Relaxed surfaces of Tc3N (P63/mmc)

Miller indices refer to the conventional cell with roughly a = 2.8 Å, c = 28.1 Å. A slab's termination, or an adsorbate's site, needn't be the most stable one. Unless it was free, the lattice is the bulk crystal's, which may come from another functional.

A (0001) slab (8 N and 24 Tc atoms), relaxed in r2SCAN:
32
Lattice="2.8002 0 0 0 4.8501 0 0 0 42.5122" pbc="T T F"
N 0 0.179 7.574
Tc 1.4 4.059 8.518
Tc 0 1.724 8.648
Tc 0 0.032 10.702
Tc 1.4 2.38 10.761
Tc 1.4 4.046 12.833
Tc 0 1.611 12.864
N 0 4.846 14.227
N 1.4 2.432 14.261
Tc 0 1.616 15.616
Tc 1.4 4.046 15.61
Tc 0 0.001 17.748
Tc 1.4 2.421 17.759
Tc 0 1.616 19.888
Tc 1.4 4.042 19.889
N 0 4.848 21.249
N 1.4 2.427 21.263
Tc 1.4 0.809 22.624
Tc 0 3.233 22.623
Tc 0 0.004 24.754
Tc 1.4 2.424 24.764
Tc 1.4 0.809 26.896
Tc 0 3.229 26.902
N 1.4 2.429 28.286
N 0 4.843 28.251
Tc 1.4 0.814 29.648
Tc 0 3.229 29.679
Tc 0 0.045 31.751
Tc 1.4 2.393 31.81
Tc 1.4 0.701 33.864
Tc 0 3.216 33.995
N 1.4 2.246 34.938

A (0001) slab (4 N and 12 Tc atoms), relaxed in r2SCAN with the first 11 atoms held:
16
Lattice="2.8002 0 0 -1.4001 2.4251 0 0 0 41.1438" pbc="T T F"
Tc 0 1.617 12.856
N 0 0 14.238
Tc 0 1.617 15.62
Tc 0 0 17.755
Tc 0 1.617 19.888
N 0 0 21.256
Tc 1.4 0.808 22.624
Tc 0 0 24.757
Tc 1.4 0.808 26.892
N 0 0 28.274
Tc 1.4 0.808 29.656
N 0 0 7.451
Tc 0 1.617 8.499
Tc 0 0 10.753
Tc 0 0 31.827
Tc 1.4 0.808 33.849
